Relaxed crystal structures

ThCd2SiP4 (I-42m), relaxed in r2SCAN:
{"group": "I-42m", "cell": {"a": 6.88, "c": 7.24}, "sites": [["Th", "2a", 0, 0, 0], ["Si", "2b", 0, 0, 0.5], ["Cd", "4d", 0, 0.5, 0.25], ["P", "8i", 0.193, 0.193, 0.3332]]}

La2CdAs2P2 (P21), relaxed in r2SCAN:
{"group": "P2_1", "cell": {"a": 5.782, "b": 5.673, "c": 10.694, "beta": 88.52}, "sites": [["La", "2a", 0.0116, 0.25, 0.2389], ["La", "2a", 0.5108, 0.7501, 0.2142], ["Cd", "2a", 0.7379, 0.0015, 0.5], ["As", "2a", 0.5073, 0.2506, 0.3276], ["As", "2a", 0.0061, 0.7493, 0.3348], ["P", "2a", 0.8128, 0.0495, 0.0052], ["P", "2a", 0.8132, 0.4482, 0.0057]]}

La2CdAsP3 (P21), relaxed in r2SCAN:
{"group": "P2_1", "cell": {"a": 5.717, "b": 5.607, "c": 10.687, "beta": 88.51}, "sites": [["La", "2a", 0.0117, 0.25, 0.2385], ["La", "2a", 0.5107, 0.75, 0.2188], ["Cd", "2a", 0.7588, 0.001, 0.5], ["As", "2a", 0.5074, 0.2505, 0.3336], ["P", "2a", 0.0064, 0.7493, 0.3333], ["P", "2a", 0.8099, 0.0478, 0.0048], ["P", "2a", 0.8106, 0.4506, 0.0053]]}

La2CdP4 (P21), relaxed in r2SCAN:
{"group": "P2_1", "cell": {"a": 5.653, "b": 5.563, "c": 10.613, "beta": 88.59}, "sites": [["La", "2a", 0.0111, 0.2499, 0.2418], ["La", "2a", 0.5104, 0.75, 0.2211], ["Cd", "2a", 0.7386, 0.0008, 0.4999], ["P", "2a", 0.5072, 0.2505, 0.3321], ["P", "2a", 0.0061, 0.7493, 0.3382], ["P", "2a", 0.8083, 0.0467, 0.0049], ["P", "2a", 0.8081, 0.4519, 0.0052]]}

La2CdAs4 (P21), relaxed in r2SCAN:
{"group": "P2_1", "cell": {"a": 5.791, "b": 5.773, "c": 10.828, "beta": 89.14}, "sites": [["La", "2a", 0.0064, 0.25, 0.2399], ["La", "2a", 0.5055, 0.75, 0.2278], ["Cd", "2a", 0.7439, 0.0006, 0.5], ["As", "2a", 0.504, 0.2502, 0.3326], ["As", "2a", 0.0034, 0.7495, 0.3359], ["As", "2a", 0.7862, 0.0336, 0.0031], ["As", "2a", 0.7859, 0.4664, 0.0035]]}

Ac2CdAs2P2 (P21), relaxed in r2SCAN:
{"group": "P2_1", "cell": {"a": 5.958, "b": 5.826, "c": 10.92, "beta": 88.33}, "sites": [["Ac", "2a", 0.0133, 0.25, 0.2437], ["Ac", "2a", 0.5126, 0.7501, 0.215], ["Cd", "2a", 0.736, 0.0009, 0.5], ["As", "2a", 0.5085, 0.2506, 0.3344], ["As", "2a", 0.0066, 0.7493, 0.3431], ["P", "2a", 0.8186, 0.0534, 0.0047], ["P", "2a", 0.8195, 0.444, 0.0051]]}

Ac2CdAs4 (P21), relaxed in r2SCAN:
{"group": "P2_1", "cell": {"a": 5.966, "b": 5.928, "c": 11.066, "beta": 88.91}, "sites": [["Ac", "2a", 0.0083, 0.25, 0.2448], ["Ac", "2a", 0.5071, 0.7501, 0.229], ["Cd", "2a", 0.742, 0.0004, 0.4999], ["As", "2a", 0.5052, 0.2502, 0.3396], ["As", "2a", 0.0042, 0.7495, 0.3441], ["As", "2a", 0.7934, 0.0377, 0.0034], ["As", "2a", 0.7938, 0.4613, 0.0037]]}

La2CdAs4 (Pm), relaxed in r2SCAN:
{"group": "Pm", "cell": {"a": 4.099, "b": 4.019, "c": 10.909, "beta": 91.18}, "sites": [["La", "1b", 0.99, 0.5, 0.234], ["La", "1a", 0.5138, 0, 0.7677], ["Cd", "1a", 0.0033, 0, 0.5006], ["As", "1a", 0.4943, 0, 0.3364], ["As", "1b", 0.0088, 0.5, 0.6667], ["As", "1a", 0.0566, 0, -0.0036], ["As", "1b", 0.4474, 0.5, 1.0054]]}

La2CdAs4 (Cm), relaxed in r2SCAN:
{"group": "Im", "cell": {"a": 4.098, "b": 4.016, "c": 21.813, "beta": 89.89}, "sites": [["La", "2a", 0.485, 0, 0.617], ["La", "2a", 0.4838, 0, 0.3848], ["Cd", "2a", 0.9827, 0, 0.2508], ["As", "2a", 0.4834, 0, 0.1687], ["As", "2a", 0.4836, 0, 0.8338], ["As", "2a", 0.0655, 0, 0.0014], ["As", "2a", 0.9571, 0, 0.5003]]}

La2CdAs2P2 (C222), relaxed in r2SCAN:
{"group": "C222", "cell": {"a": 5.731, "b": 21.245, "c": 5.741}, "sites": [["La", "4h", 0, 0.1111, 0.5], ["La", "4g", 0, 0.6108, 0], ["Cd", "4k", 0.25, 0.25, 0.2506], ["As", "4g", 0, 0.1664, 0], ["As", "4h", 0, 0.6652, 0.5], ["P", "8l", 0.1947, 0.0003, 0.2043]]}

LaCdPTe (P3m1), relaxed in r2SCAN:
{"group": "P3m1", "cell": {"a": 4.373, "c": 7.347}, "sites": [["La", "1a", 0, 0, 0], ["P", "1b", "1/3", "2/3", 0.222], ["Cd", "1c", "2/3", "1/3", 0.3562], ["Te", "1c", "2/3", "1/3", 0.7354]]}

La3CdP3Te (R3m), relaxed in r2SCAN:
{"group": "R3m", "cell": {"a": 4.33, "c": 43.06}, "sites": [["La", "3a", 0, 0, 0.7131], ["La", "3a", 0, 0, 0.1274], ["La", "3a", 0, 0, 0.5416], ["Cd", "3a", 0, 0, 0.9363], ["P", "3a", 0, 0, 0.4197], ["P", "3a", 0, 0, 0.8339], ["P", "3a", 0, 0, 0.2467], ["Te", "3a", 0, 0, 0.001]]}

La2CdAs2P2 (P-1), relaxed in r2SCAN:
{"group": "P-1", "cell": {"a": 5.852, "b": 5.683, "c": 10.692, "alpha": 90.58, "beta": 88.54, "gamma": 90.13}, "sites": [["La", "2i", 0.0116, 0.2551, 0.2384], ["La", "2i", 0.5105, 0.7533, 0.2131], ["Cd", "2i", 0.7452, 0.002, 0.5001], ["As", "2i", 0.5073, 0.2492, 0.3257], ["As", "2i", 0.0061, 0.7561, 0.3292], ["P", "2i", 0.815, 0.0507, 0.006], ["P", "2i", 0.815, 0.4491, 0.0052]]}

Ac3CdP3Te (R3m), relaxed in r2SCANh:
{"group": "R3m", "cell": {"a": 4.468, "c": 44.307}, "sites": [["Ac", "3a", 0, 0, 0.7126], ["Ac", "3a", 0, 0, 0.1282], ["Ac", "3a", 0, 0, 0.5437], ["Cd", "3a", 0, 0, 0.9377], ["P", "3a", 0, 0, 0.42], ["P", "3a", 0, 0, 0.8354], ["P", "3a", 0, 0, 0.2495], ["Te", "3a", 0, 0, 0.0006]]}

Ac4CdP4Te (P3m1), relaxed in r2SCAN:
{"group": "P3m1", "cell": {"a": 4.469, "c": 18.417}, "sites": [["Ac", "1c", "2/3", "1/3", 0.1092], ["Ac", "1b", "1/3", "2/3", 0.3073], ["Ac", "1a", 0, 0, 0.505], ["Ac", "1c", "2/3", "1/3", 0.7027], ["Cd", "1b", "1/3", "2/3", 0.8484], ["P", "1a", 0, 0, 0.2074], ["P", "1c", "2/3", "1/3", 0.4053], ["P", "1b", "1/3", "2/3", 0.6028], ["P", "1a", 0, 0, 0.797], ["Te", "1b", "1/3", "2/3", 0.0001]]}
